Relaxed structures: Pnnm RuAs2(101) on P4/nmm LaOCl(001)

2 cells of RuAs2(101) on 5 of LaOCl(001), with [11-1] along [120]; the film is strained by +4.7% and +4.6% in the plane and −1.8% along its normal. The learned potential PET-MAD placed the film on the substrate, for up to three pairs of terminations. DFT then relaxed up to 6 Å on each side of the interface, with the rest of the substrate held and the rest of the film rigid, and the same atoms of each slab alone.

The interface (72 As, 30 Cl, 30 La, 30 O and 36 Ru atoms), relaxed in r2SCAN+rVV10:
198
Lattice="4.0991 8.1982 0 -8.1982 4.0991 0 0 0 56" pbc="T T F"
Cl -6.151 4.102 6.782
Cl -2.051 4.102 6.782
Cl 2.048 4.102 6.782
Cl -2.051 8.201 6.782
Cl 2.048 8.201 6.782
La -4.096 2.049 8.195
La 0.003 2.049 8.195
La -4.096 6.148 8.195
La 0.003 6.148 8.195
La -4.096 10.247 8.195
O -2.045 2.05 9.407
O -8.193 4.1 9.41
O -4.094 4.1 9.41
O 0.005 4.1 9.41
O -6.144 6.149 9.407
O -2.045 6.149 9.407
O 2.054 6.149 9.407
O -4.094 8.199 9.41
O 0.005 8.199 9.41
O -2.045 10.248 9.407
La -6.146 4.101 10.617
La -2.047 4.101 10.617
La -6.146 8.2 10.617
La -2.047 8.2 10.617
La 2.052 8.2 10.617
Cl -4.099 2.05 11.97
Cl 0 2.05 11.97
Cl -4.099 6.149 11.97
Cl 0 6.149 11.97
Cl -4.099 10.248 11.97
Cl -6.149 4.099 13.773
Cl -2.05 4.099 13.773
Cl 2.05 4.099 13.773
Cl -2.05 8.198 13.773
Cl 2.05 8.198 13.773
La -4.099 2.05 15.104
La 0 2.05 15.104
La -4.099 6.149 15.104
La 0 6.149 15.104
La -4.099 10.248 15.104
O 0 0 16.316
O -2.05 2.05 16.316
O -4.099 4.099 16.316
O 0 4.099 16.316
O -6.149 6.149 16.316
O -2.05 6.149 16.316
O 2.05 6.149 16.316
O -4.099 8.198 16.316
O 0 8.198 16.316
O -2.05 10.248 16.316
La -6.149 4.099 17.528
La -2.05 4.099 17.528
La 2.05 4.099 17.528
La -2.05 8.198 17.528
La 2.05 8.198 17.528
Cl -4.099 2.05 18.859
Cl 0 2.05 18.859
Cl -4.099 6.149 18.859
Cl 0 6.149 18.859
Cl -4.099 10.248 18.859
Cl -6.149 4.099 20.662
Cl -2.05 4.099 20.662
Cl 2.05 4.099 20.662
Cl -2.05 8.198 20.662
Cl 2.05 8.198 20.662
La -4.074 2.069 21.954
La 0.028 2.111 21.982
La 0.006 6.141 22.027
La -4.086 6.163 22.042
La -4.094 10.226 21.983
O 0.021 0.041 23.086
O -2.023 10.217 23.148
O -2.023 2.102 23.158
O -4.089 4.116 23.184
O 2.071 6.128 23.173
O 0.005 8.197 23.163
O 0.012 4.138 23.319
O -6.142 6.193 23.253
O -2.041 6.158 23.346
O -4.079 8.172 23.306
La 2.112 8.247 24.335
La -6.167 4.084 24.354
La -1.988 8.242 24.43
La -2.062 4.083 24.499
La 2.065 4.137 24.508
Cl 0.043 10.176 25.618
Cl -4.033 10.424 25.558
Cl -0.192 1.964 25.876
Cl 0.426 6.534 25.893
Cl -4.44 5.529 26.087
As -1.134 4.725 27.912
As -5.644 8.49 27.961
As -3.031 10.906 28.242
As -3.606 2.404 28.26
Ru -5.127 4.311 28.434
Ru 0.95 6.317 28.421
Ru -1.105 2.313 28.463
Ru -3.215 8.511 28.544
As 2.855 7.918 28.694
As -0.697 8.315 28.731
As -3.171 5.904 28.831
As -6.763 6.331 28.757
As 0.402 5.284 30.473
As -2.168 2.817 30.573
As -5.748 3.258 30.572
As -4.244 8.988 30.612
Ru 0.355 2.768 30.943
Ru -3.768 4.819 30.981
Ru 2.41 6.883 30.957
Ru -1.661 8.91 30.977
As -7.955 4.354 31.366
As -1.756 6.403 31.381
As -5.325 6.779 31.392
As 0.83 8.815 31.383
As -0.733 3.329 33.116
As -4.287 3.727 33.115
As 1.861 5.777 33.115
As -2.783 9.477 33.116
Ru -2.294 5.306 33.538
Ru -6.395 7.356 33.539
Ru -0.247 9.406 33.539
Ru -4.343 11.455 33.538
As -1.803 1.149 33.96
As -6.454 4.833 33.961
As -0.305 6.882 33.961
As -3.853 7.298 33.96
As 0.699 3.806 35.689
As -2.854 4.204 35.687
As -1.35 9.955 35.689
As -4.904 10.353 35.687
Ru -2.913 1.685 36.111
Ru -7.01 3.734 36.111
Ru -0.861 5.784 36.111
Ru -4.962 7.834 36.111
As -0.371 1.627 36.532
As -5.021 5.31 36.533
As 1.128 7.36 36.533
As -2.42 7.775 36.532
As -4.016 2.234 38.261
As 2.132 4.284 38.261
As -1.422 4.682 38.259
As -3.471 10.831 38.259
Ru -1.48 2.163 38.683
Ru -5.577 4.212 38.683
Ru 0.572 6.261 38.683
Ru -3.53 8.312 38.683
As -3.588 5.788 39.105
As -7.136 6.203 39.104
As 2.561 7.838 39.105
As -0.987 8.253 39.104
As -2.584 2.712 40.833
As -6.137 3.11 40.831
As 0.011 5.16 40.831
As -4.633 8.86 40.833
Ru -0.047 2.641 41.255
Ru -4.144 4.689 41.255
Ru 2.005 6.739 41.255
Ru -2.097 8.789 41.255
As -0.106 0.117 41.677
As -2.155 6.266 41.677
As -5.703 6.681 41.677
As 0.446 8.731 41.677
As -1.151 3.189 43.405
As -4.705 3.588 43.403
As 1.444 5.637 43.403
As -3.2 9.338 43.405
Ru 1.386 3.118 43.828
Ru -2.711 5.167 43.827
Ru 3.437 7.216 43.827
Ru -0.664 9.267 43.828
As -6.871 4.694 44.249
As -0.722 6.743 44.249
As -4.27 7.159 44.249
As 1.878 9.208 44.249
As 0.285 3.687 45.989
As -3.253 4.052 45.987
As 2.896 6.102 45.987
As -1.764 9.835 45.989
Ru -1.305 5.617 46.39
Ru -5.417 7.701 46.389
Ru 0.732 9.75 46.389
Ru -3.354 11.765 46.39
As -0.807 1.472 46.769
As -5.459 5.169 46.768
As 0.69 7.219 46.768
As -2.857 7.621 46.769
As 1.794 4.161 48.721
As -1.761 4.572 48.716
As -0.256 10.309 48.721
As -3.811 10.721 48.716
Ru -1.828 1.938 48.853
Ru -5.994 4.184 48.853
Ru 0.155 6.233 48.853
Ru -3.878 8.086 48.853
As 0.639 1.902 49.253
As -4.037 5.692 49.252
As 2.112 7.742 49.252
As -1.41 8.051 49.253

The strained slab of Pnnm RuAs2(101) alone (72 As and 36 Ru atoms), relaxed in r2SCAN+rVV10:
108
Lattice="4.0991 8.1982 0 -8.1982 4.0991 0 0 0 34.56" pbc="T T F"
As -3.571 2.501 6.74
As -0.934 4.84 6.739
As -5.617 8.65 6.739
As -2.984 10.989 6.739
Ru -1.087 2.473 7.112
Ru -5.113 4.305 7.112
Ru 1.037 6.354 7.112
Ru -3.135 8.621 7.112
As -3.212 5.976 7.289
As -6.761 6.377 7.289
As 2.938 8.023 7.289
As -0.612 8.425 7.29
As -2.098 2.943 9.202
As -5.641 3.322 9.2
As 0.508 5.372 9.201
As -4.146 9.091 9.201
Ru 0.479 2.855 9.576
Ru -3.631 4.939 9.577
Ru 2.518 6.988 9.577
Ru -1.571 9.004 9.576
As -7.839 4.446 9.987
As -1.691 6.496 9.987
As -5.232 6.874 9.988
As 0.917 8.922 9.988
As -0.637 3.419 11.731
As -4.191 3.817 11.729
As 1.957 5.867 11.729
As -2.687 9.568 11.731
Ru -2.198 5.396 12.153
Ru -6.299 7.447 12.153
Ru -0.151 9.497 12.153
Ru -4.247 11.545 12.153
As -1.707 1.24 12.575
As -6.358 4.923 12.575
As -0.209 6.973 12.575
As -3.757 7.388 12.575
As 0.795 3.897 14.303
As -2.758 4.295 14.301
As -1.254 10.045 14.303
As -4.808 10.444 14.301
Ru -2.817 1.776 14.726
Ru -6.914 3.825 14.725
Ru -0.765 5.874 14.725
Ru -4.866 7.925 14.726
As -0.275 1.717 15.147
As -4.925 5.401 15.147
As 1.224 7.45 15.147
As -2.324 7.866 15.147
As -3.92 2.325 16.875
As -1.326 4.773 16.873
As -5.97 8.473 16.875
As -3.375 10.921 16.873
Ru -1.384 2.254 17.298
Ru -5.481 4.302 17.297
Ru 0.668 6.352 17.297
Ru -3.434 8.402 17.298
As -3.492 5.878 17.72
As -7.04 6.294 17.719
As 2.657 7.928 17.72
As -0.891 8.344 17.719
As -2.488 2.802 19.447
As -6.042 3.201 19.446
As 0.107 5.25 19.446
As -4.537 8.951 19.447
Ru 0.049 2.731 19.87
Ru -4.048 4.78 19.869
Ru 2.1 6.829 19.869
Ru -2.001 8.88 19.87
As -0.01 0.207 20.292
As -2.059 6.356 20.292
As -5.607 6.772 20.291
As 0.541 8.821 20.291
As -1.055 3.28 22.02
As -4.609 3.678 22.018
As 1.54 5.728 22.018
As -3.104 9.429 22.02
Ru 1.482 3.209 22.442
Ru -2.615 5.257 22.442
Ru 3.533 7.307 22.442
Ru -0.568 9.357 22.442
As -2.125 1.101 22.863
As -6.775 4.784 22.864
As -0.626 6.834 22.864
As -4.174 7.249 22.863
As 0.381 3.777 24.604
As -3.157 4.143 24.602
As 2.992 6.192 24.602
As -1.668 9.926 24.604
Ru -3.271 1.643 25.004
Ru -1.209 5.707 25.005
Ru -5.321 7.792 25.004
Ru -3.258 11.856 25.005
As -0.711 1.563 25.383
As -5.363 5.26 25.382
As 0.786 7.309 25.382
As -2.761 7.711 25.383
As -4.259 2.202 27.335
As 1.89 4.251 27.335
As -1.665 4.663 27.33
As -3.715 10.811 27.33
Ru -1.732 2.028 27.467
Ru -5.897 4.274 27.468
Ru 0.251 6.324 27.468
Ru -3.782 8.177 27.467
As 0.736 1.993 27.868
As -3.941 5.783 27.866
As 2.208 7.833 27.866
As -1.314 8.141 27.868
